Relaxed surfaces of Cu4Hf3O8 (R-3m)

Miller indices refer to the conventional cell with roughly a = 6.6 Å, c = 16.9 Å. A slab's termination, or an adsorbate's site, needn't be the most stable one. Unless it was free, the lattice is the bulk crystal's, which may come from another functional.

A (0001) slab (8 Cu, 6 Hf and 16 O atoms), relaxed in r2SCAN with the first 12 atoms held:
30
Lattice="6.4877 0 0 -3.2439 5.6185 0 0 0 26.4492" pbc="T T F"
O 1.449 0.836 11.413
O 5.039 0.836 11.413
O 0 3.746 11.413
O 3.244 3.946 11.413
Cu 1.622 0.936 13.225
Cu 4.866 0.936 13.225
Cu 0 3.746 13.225
Cu 3.244 3.746 13.225
O 1.795 1.037 15.036
O 4.692 1.037 15.036
O 3.244 3.546 15.036
O 0 3.746 15.036
Cu 1.793 1.227 8.47
Cu 3.982 1.522 9.118
O -0.044 5.475 9.232
O 1.429 2.915 9.267
O -1.433 2.953 9.315
O -3.194 5.607 9.281
Hf 1.681 4.655 10.246
Hf -0.006 1.868 10.407
Hf -1.639 4.668 10.37
Hf 4.864 2.802 16.042
Hf 1.618 2.788 16.08
Hf 3.191 0.037 16.203
O 0.03 2.108 17.134
O 3.209 1.91 17.168
O -1.433 4.568 17.183
O 1.52 4.572 17.217
Cu 5.815 0.464 17.331
Cu 3.41 4.039 17.979

A (11-20) slab (16 Cu, 12 Hf and 32 O atoms), relaxed in r2SCAN:
60
Lattice="6.8412 0 0 0.6886 9.4031 0 0 0 27.9754" pbc="T T F"
O 2.818 0.129 7.467
Hf 2.456 2.031 7.8
O 4.333 1.957 8.187
Cu 5.12 3.497 8.798
O 6.135 8.297 9.104
O 2.064 3.393 9.228
O 5.119 5.266 9.324
Cu 0.8 9.264 9.341
Hf 4.414 9.339 9.27
O 1.567 0.939 9.366
Cu 3.299 4.755 9.573
O 3.841 7.715 10.249
Hf 5.772 6.765 10.424
Cu 2.3 6.841 10.626
O 3.682 1.3 10.806
O 0.748 5.938 10.854
Hf 1.774 2.153 10.989
Cu 5.262 2.165 11.106
O 6.807 3.135 11.139
O 6.076 8.12 12.07
Cu 3.777 4.575 12.304
O 5.291 5.597 12.27
Cu 7.438 9.321 12.301
O 2.227 3.637 12.518
Hf 0.353 4.668 12.465
O 1.266 1.094 12.645
Hf 5.557 7.093 13.735
O 0.612 6.236 13.766
Cu 2.164 7.174 13.891
O 6.839 3.35 14.002
O 3.763 8.052 13.973
Cu 5.24 2.472 14.084
O 3.688 1.534 14.21
Hf 1.792 2.391 14.241
O 5.031 5.796 15.33
O 5.992 8.339 15.457
Hf 4.118 9.37 15.51
O 1.526 0.896 15.705
Cu 3.673 4.62 15.675
Cu 0.701 9.276 15.672
O 2.311 3.418 15.906
O 3.731 7.837 16.836
Cu 2.186 6.867 16.869
Hf 5.539 6.854 16.986
O 3.824 1.237 17.121
O 0.605 6.001 17.17
Cu 5.377 2.139 17.35
Hf 2.007 2.064 17.552
O 6.917 3.014 17.726
Cu 6.375 0.054 18.403
Cu 3.876 4.563 18.634
O 5.332 5.64 18.609
O 1.354 0.564 18.651
Hf 0.649 4.638 18.705
O 5.829 8.094 18.747
O 2.37 3.595 18.871
Cu 2.043 8.199 19.178
O 1.257 6.658 19.788
Hf 6.221 6.733 20.175
O 6.583 4.831 20.508

A (0001) slab (16 Cu, 12 Hf and 32 O atoms), relaxed in r2SCAN with the first 22 atoms held:
60
Lattice="6.4877 0 0 0 11.2371 0 0 0 24.6381" pbc="T T F"
Hf 0 1.873 10.362
Hf 1.622 4.682 10.362
Hf 4.866 4.682 10.362
Hf 3.244 7.491 10.362
Hf 1.622 10.301 10.362
Hf 4.866 10.301 10.362
O 1.449 0.836 11.413
O 5.039 0.836 11.413
O 0 3.746 11.413
O 3.244 3.946 11.413
O 1.795 6.455 11.413
O 4.692 6.455 11.413
O 3.244 9.364 11.413
O 0 9.564 11.413
Cu 1.622 0.936 13.225
Cu 4.866 0.936 13.225
Cu 0 3.746 13.225
Cu 3.244 3.746 13.225
Cu 1.622 6.555 13.225
Cu 4.866 6.555 13.225
Cu 0 9.364 13.225
Cu 3.244 9.364 13.225
Cu 4.639 3.391 7.32
Cu 3.579 5.451 7.256
Cu 5.942 5.487 7.368
Cu 2.306 3.247 7.572
Cu 4.814 7.509 7.725
Cu 1.492 0.964 8.129
Cu 3.723 1.578 8.687
Cu 0.463 7.26 9.045
O 0.052 0.037 9.243
O 1.373 2.951 9.239
O 5.04 2.896 9.264
O 0.003 5.447 9.287
O 3.221 5.602 9.306
O 1.766 8.54 9.329
O 4.691 8.557 9.276
O 3.237 11.101 9.309
O 1.845 1.061 14.948
O 4.645 1.061 14.949
O 3.245 3.489 14.949
O 1.403 6.681 14.949
O 5.087 6.681 14.949
O 0.001 9.107 14.948
O 0.002 3.745 15
O 3.243 9.362 15
Hf 1.612 2.815 16.27
Hf 4.879 2.814 16.269
Hf 0 5.604 16.27
Hf 1.634 8.433 16.27
Hf 4.854 8.432 16.269
Hf 3.244 11.221 16.27
O 3.245 1.871 17.134
O 0.002 2.024 17.052
O 1.489 4.604 17.054
O 5 4.603 17.054
O 0 7.49 17.134
O 3.244 7.644 17.055
O 1.756 10.222 17.055
O 4.734 10.222 17.053

A (21-31) slab (20 Cu, 15 Hf and 40 O atoms), relaxed in r2SCAN with the first 29 atoms held:
75
Lattice="6.8412 0 0 -2.3877 14.4728 0 0 0 25.3125" pbc="T T F"
Hf 1.882 1.927 10.696
Cu 5.303 1.927 10.696
Cu 0.689 9.164 10.696
Hf 4.109 9.164 10.696
O -0.827 8.197 10.918
O 3.732 1.081 11.068
O 5.171 5.712 11.49
Cu 3.765 4.582 11.75
Cu -0.85 11.818 11.75
Hf 2.571 11.818 11.75
O 0.721 12.742 11.715
O 4.421 10.894 11.784
O 2.359 3.452 12.01
O 3.797 8.083 12.431
O 1.516 0.966 12.581
Cu 0 0 12.803
Hf 3.421 0 12.803
Hf -1.194 7.236 12.803
Cu 2.227 7.236 12.803
O 2.938 13.506 13.026
O 0.656 6.39 13.176
O 2.095 11.021 13.597
O 0.033 3.578 13.823
O 3.732 1.731 13.892
Hf 1.882 2.654 13.857
Cu 5.303 2.654 13.857
Cu 0.689 9.891 13.857
O -0.718 8.761 14.117
O 0.721 13.392 14.539
O 3.602 1.205 6.807
Cu 5.32 1.733 6.963
O 0.213 2.378 7.094
Hf 1.892 1.336 7.591
O 0.886 10.93 7.733
Cu 0.483 9.1 7.86
O -0.338 7.574 8.151
Cu -0.891 10.929 8.366
O 5.231 4.798 8.476
Hf 0.082 3.798 8.68
Hf 2.59 11.216 8.679
O 2.188 2.896 8.818
O 4.291 10.266 8.766
Cu 3.713 3.941 8.974
O 1.496 0.341 9.245
O 0.775 5.429 9.455
Hf 5.652 6.548 9.52
O 3.797 7.492 9.538
Cu 2.306 6.421 9.624
Cu 4.489 13.754 9.614
O 2.946 12.762 9.803
O 0.015 2.689 10.287
O 2.2 10.203 10.391
O 5.302 6.269 14.635
Cu -0.83 12.488 14.666
Hf 0.268 5.294 14.938
O 2.26 4.347 15.043
O 4.429 11.672 14.967
Cu 3.747 5.424 15.125
Hf 2.496 12.628 15.07
O 3.851 8.77 15.643
Cu 0.226 0.762 15.694
Cu 2.281 7.882 15.679
O 1.673 1.842 15.766
O 3.291 14.165 15.804
O 0.756 6.996 15.992
Hf -1.044 7.904 16.129
Hf 4.161 10.462 16.427
O 0.167 4.367 16.721
O 2.368 11.349 16.715
Cu 0.728 10.537 16.792
Hf 1.863 3.498 16.917
O -0.91 9.779 17.09
O 4.94 6.787 17.372
Cu 3.986 5.335 17.776
O 3.059 3.899 18.321

A (10-14) slab (32 Cu, 24 Hf and 64 O atoms), relaxed in r2SCAN with the first 46 atoms held:
120
Lattice="9.4283 0 0 0 12.9754 0 0 0 28.6458" pbc="T T F"
O 4.205 0 12.435
O 4.205 6.488 12.435
O 4.364 3.244 12.556
O 4.364 9.732 12.556
Hf 2.982 1.622 12.823
Cu 7.696 1.622 12.823
Hf 2.982 4.866 12.823
Cu 7.696 4.866 12.823
Hf 2.982 8.11 12.823
Cu 7.696 8.11 12.823
Hf 2.982 11.354 12.823
Cu 7.696 11.354 12.823
O 1.599 0 13.089
O 1.599 6.488 13.089
O 1.759 3.244 13.211
O 1.759 9.732 13.211
O 6.675 1.795 14.323
O 6.675 4.692 14.323
O 6.675 8.283 14.323
O 6.675 11.18 14.323
Cu 0.5 0 14.528
Cu 0.5 3.244 14.528
Hf 5.214 3.244 14.528
Cu 0.5 6.488 14.528
Cu 0.5 9.732 14.528
Hf 5.214 9.732 14.528
O 3.752 1.795 14.734
O 3.752 4.692 14.734
O 3.752 8.283 14.734
O 3.752 11.18 14.734
O 8.669 3.244 15.846
O 8.669 9.732 15.846
O 8.828 0 15.968
O 8.828 6.488 15.968
Cu 2.732 1.622 16.234
Hf 7.446 1.622 16.234
Cu 2.732 4.866 16.234
Hf 7.446 4.866 16.234
Cu 2.732 8.11 16.234
Hf 7.446 8.11 16.234
Cu 2.732 11.354 16.234
Hf 7.446 11.354 16.234
O 6.064 3.244 16.501
O 6.064 9.732 16.501
O 6.223 0 16.622
O 6.223 6.488 16.622
O 5.189 1.984 7.336
O 5.189 10.991 7.336
O 7.057 4.639 7.507
O 7.057 8.336 7.507
Cu 3.716 6.488 7.727
Cu 3.62 1.128 7.752
O 3.696 4.682 7.769
O 3.696 8.293 7.769
Cu 3.62 11.848 7.752
Hf 5.419 3.716 7.987
Hf 5.419 9.26 7.987
Cu 1.603 0 8.214
O 9.135 3.111 8.946
O 9.135 9.864 8.946
O 9.207 0 9.096
O 9.395 6.488 9.122
Hf 8.069 4.9 9.2
Hf 8.069 8.076 9.2
Cu 2.908 4.729 9.395
Cu 2.908 8.246 9.395
Cu 1.404 2.587 9.609
Cu 1.404 10.388 9.609
O 6.681 0 9.743
Hf 7.939 1.638 9.686
O 6.577 3.267 9.709
O 6.745 6.488 9.715
O 6.577 9.708 9.709
Hf 7.939 11.338 9.686
Hf 0.965 0 10.927
O 2.27 1.537 10.907
O 2.27 11.439 10.907
O 2.08 5.002 10.961
O 2.08 7.974 10.961
Cu 5.485 0 11.138
Cu 5.513 6.488 11.103
Cu 5.565 3.283 11.202
O 8.623 4.992 11.249
Hf 0.596 6.488 11.171
O 8.623 7.984 11.249
Cu 5.565 9.693 11.202
O 8.802 1.402 11.398
O 8.802 11.574 11.398
O 1.623 1.467 17.667
O 1.622 5.022 17.667
O 1.622 7.954 17.667
O 1.623 11.509 17.667
Hf 0.212 0 18.122
Cu 5.097 0 18.063
Hf 0.209 6.488 18.124
Cu 5.096 6.488 18.062
O 8.211 1.425 18.173
O 8.21 5.062 18.175
O 8.21 7.913 18.175
O 8.211 11.55 18.173
O 3.576 3.244 18.44
Cu 5.44 3.242 18.362
O 3.576 9.731 18.44
Cu 5.44 9.734 18.362
O 3.886 0 19.448
Hf 2.612 1.673 19.367
Hf 2.611 4.815 19.366
O 3.885 6.488 19.447
Hf 2.611 8.16 19.366
Hf 2.612 11.303 19.367
Cu 7.119 2.032 19.474
Cu 7.119 4.452 19.475
Cu 7.119 8.524 19.475
Cu 7.119 10.943 19.474
O 1.278 0 19.833
O 1.278 6.488 19.834
O 5.954 3.241 20.216
O 5.954 9.734 20.216
O 1.965 3.244 20.403
O 1.965 9.732 20.403

A (11-20) slab (32 Cu, 24 Hf and 64 O atoms), relaxed in r2SCAN with the first 46 atoms held:
120
Lattice="6.8412 0 0 1.3772 18.8061 0 0 0 27.9754" pbc="T T F"
O 6.874 3.259 12.192
O 0.656 6.144 12.192
O 7.562 12.662 12.192
O 1.345 15.547 12.192
Hf 1.882 2.351 12.366
Cu 5.303 2.351 12.366
Cu 2.227 7.052 12.366
Hf 5.647 7.052 12.366
Hf 2.571 11.754 12.366
Cu 5.992 11.754 12.366
Cu 2.915 16.455 12.366
Hf 6.336 16.455 12.366
O 3.732 1.443 12.539
O 3.797 7.96 12.539
O 4.421 10.846 12.539
O 4.486 17.363 12.539
Cu 0 0 13.988
Hf 3.421 0 13.988
O 1.516 0.992 13.988
O 2.359 3.542 13.988
Cu 3.765 4.702 13.988
O 5.171 5.861 13.988
O 6.014 8.411 13.988
Cu 0.689 9.403 13.988
Hf 4.109 9.403 13.988
O 2.204 10.395 13.988
O 3.047 12.945 13.988
Cu 4.453 14.105 13.988
O 5.86 15.264 13.988
O 6.703 17.815 13.988
O 3.732 1.443 15.436
O 3.797 7.96 15.436
O 4.421 10.846 15.436
O 4.486 17.363 15.436
Hf 1.882 2.351 15.61
Cu 5.303 2.351 15.61
Cu 2.227 7.052 15.61
Hf 5.647 7.052 15.61
Hf 2.571 11.754 15.61
Cu 5.992 11.754 15.61
Cu 2.915 16.455 15.61
Hf 6.336 16.455 15.61
O 6.874 3.259 15.783
O 0.656 6.144 15.783
O 7.562 12.662 15.783
O 1.345 15.547 15.783
O 5.174 6.167 7.505
O 1.63 0.785 7.61
O 6.618 17.953 7.587
Cu 1.396 18.781 7.721
Cu 3.942 4.915 7.796
O 2.729 3.617 7.92
Hf 4.766 18.765 8.008
O 4.212 11.942 8.488
Cu 5.922 12.277 8.889
Hf 1.762 2.439 9.003
O 4.617 17.03 8.959
Hf 5.339 7.092 9.148
O 7.694 12.657 9.139
O 3.779 1.318 9.218
O 6.816 3.327 9.237
O 3.704 8.142 9.199
Hf 2.53 11.548 9.228
O 1.387 15.435 9.199
Hf 6.66 16.658 9.182
Cu 5.297 2.343 9.321
O 0.601 6.272 9.348
Cu 2.2 7.165 9.348
Cu 2.975 16.314 9.255
Cu 3.684 4.784 10.5
Cu 0.047 0.088 10.691
O 1.474 1.156 10.735
Hf 0.388 4.814 10.675
O 2.922 13.052 10.713
Cu 4.512 14.043 10.703
O 6.01 15.15 10.657
O 2.21 3.706 10.752
O 5.246 5.714 10.782
O 6.142 8.299 10.846
Cu 0.846 9.216 10.829
O 2.216 10.448 10.806
Hf 7.851 14.058 10.771
O 6.87 17.726 10.765
O 6.831 17.702 17.129
Cu 1.535 18.619 17.146
O 1.527 1.045 17.169
Hf 7.162 4.655 17.205
O 6.181 8.323 17.21
O 2.163 10.559 17.241
O 2.899 13.109 17.223
O 5.935 15.117 17.193
O 2.233 3.649 17.263
Cu 3.823 4.64 17.272
O 5.321 5.747 17.319
Cu 0.735 9.491 17.285
Hf 1.076 14.217 17.3
Cu 4.373 14.187 17.476
O 1.289 15.675 18.628
Cu 2.888 16.568 18.628
Hf 1.841 2.145 18.747
Cu 2.287 6.911 18.72
Cu 5.986 11.746 18.654
O 7.505 12.73 18.738
O 7.006 3.254 18.837
O 0.699 6.032 18.777
Hf 5.971 7.255 18.793
O 4.467 10.721 18.758
Hf 6.028 16.495 18.827
O 4.392 17.545 18.776
O 3.929 7.627 19.017
Hf 2.451 11.842 18.972
Cu 5.233 2.874 19.086
O 3.523 2.539 19.487
Hf 4.077 9.362 19.968
O 3.418 13.02 20.056
Cu 4.63 14.318 20.18
Cu 0.707 9.378 20.254
O 5.93 8.55 20.388
O 2.319 10.188 20.366
O 5.862 15.57 20.47
